Relaxed surfaces of TaW (Fd-3m)

Miller indices refer to the conventional cell with roughly a = 6.5 Å. A slab's termination, or an adsorbate's site, needn't be the most stable one. Unless it was free, the lattice is the bulk crystal's, which may come from another functional.

A (110) slab with H2O added as an adsorbate (H2OTa16W16), relaxed in r2SCAN with the first 16 atoms held:
35
Lattice="4.56 6.4488 0 -4.56 6.4488 0 0 0 21.74" pbc="T T F"
Ta -3.42 5.614 6.186
Ta 1.14 5.614 6.186
Ta -1.14 7.283 6.186
Ta 3.42 7.283 6.186
W 1.14 2.437 6.327
W -1.14 4.011 6.327
W 1.14 8.886 6.327
W -1.14 10.46 6.327
W -1.14 5.651 8.449
W 3.42 5.651 8.449
W -3.42 7.247 8.449
W 1.14 7.247 8.449
Ta -1.14 2.412 8.491
Ta 1.14 4.037 8.491
Ta -1.14 8.861 8.491
Ta 1.14 10.486 8.491
Ta -3.42 5.634 10.743
Ta 1.142 5.636 10.743
Ta 3.421 7.261 10.747
W 1.128 2.427 10.797
W -1.141 4.025 10.792
Ta -1.141 7.262 10.752
W 1.153 8.875 10.797
W -1.139 10.467 10.792
W -1.14 5.654 12.914
W 3.421 5.654 12.907
W -3.413 7.228 12.909
W 1.14 7.228 12.909
Ta 1.151 4.066 13.052
Ta -1.143 8.832 13.067
Ta 1.134 10.506 13.058
Ta -1.141 2.387 13.186
O -1.083 2.229 15.465
H 3.158 7.774 15.624
H -0.142 2.225 15.703

A (110) slab with NH3 added as an adsorbate (H3NTa16W16), relaxed in r2SCAN with the first 16 atoms held:
36
Lattice="4.56 6.4488 0 -4.56 6.4488 0 0 0 21.74" pbc="T T F"
Ta -3.42 5.614 6.186
Ta 1.14 5.614 6.186
Ta -1.14 7.283 6.186
Ta 3.42 7.283 6.186
W 1.14 2.437 6.327
W -1.14 4.011 6.327
W 1.14 8.886 6.327
W -1.14 10.46 6.327
W -1.14 5.651 8.449
W 3.42 5.651 8.449
W -3.42 7.247 8.449
W 1.14 7.247 8.449
Ta -1.14 2.412 8.491
Ta 1.14 4.037 8.491
Ta -1.14 8.861 8.491
Ta 1.14 10.486 8.491
Ta -3.418 5.636 10.741
Ta 1.138 5.636 10.741
Ta -1.14 7.26 10.746
W 1.154 2.427 10.796
W -1.14 4.018 10.793
Ta 3.42 7.262 10.751
W 1.126 8.876 10.796
W -1.14 10.474 10.794
W -1.14 5.665 12.914
W 3.421 5.656 12.914
W -3.421 7.23 12.909
W 1.141 7.231 12.908
Ta 1.129 4.066 13.05
Ta 1.151 10.514 13.05
Ta -1.14 2.382 13.067
Ta -1.14 8.832 13.214
N -1.144 8.809 15.523
H -0.36 8.257 15.856
H -2.001 8.374 15.852
H -1.08 9.741 15.919

A (110) slab with NH3 added as an adsorbate (H3NTa16W16), relaxed in r2SCAN with the first 16 atoms held:
36
Lattice="4.56 6.4488 0 -4.56 6.4488 0 0 0 21.74" pbc="T T F"
Ta -3.42 5.614 6.186
Ta 1.14 5.614 6.186
Ta -1.14 7.283 6.186
Ta 3.42 7.283 6.186
W 1.14 2.437 6.327
W -1.14 4.011 6.327
W 1.14 8.886 6.327
W -1.14 10.46 6.327
W -1.14 5.651 8.449
W 3.42 5.651 8.449
W -3.42 7.247 8.449
W 1.14 7.247 8.449
Ta -1.14 2.412 8.491
Ta 1.14 4.037 8.491
Ta -1.14 8.861 8.491
Ta 1.14 10.486 8.491
Ta -3.42 5.638 10.75
Ta 1.14 5.645 10.746
W 1.14 2.43 10.795
W -1.141 4.024 10.781
Ta -1.157 7.263 10.759
Ta 3.437 7.263 10.759
W 1.14 8.867 10.788
W -1.138 10.472 10.78
W -1.135 5.653 12.905
W 3.416 5.654 12.905
W 1.141 7.234 12.925
Ta -1.148 2.404 13.046
Ta 1.141 4.063 13.041
Ta -1.132 8.851 13.046
Ta 1.139 10.499 13.032
W -3.421 7.24 13.064
N -3.417 7.16 15.381
H 0.23 0.409 15.71
H -2.728 6.487 15.703
H -3.208 8.063 15.794
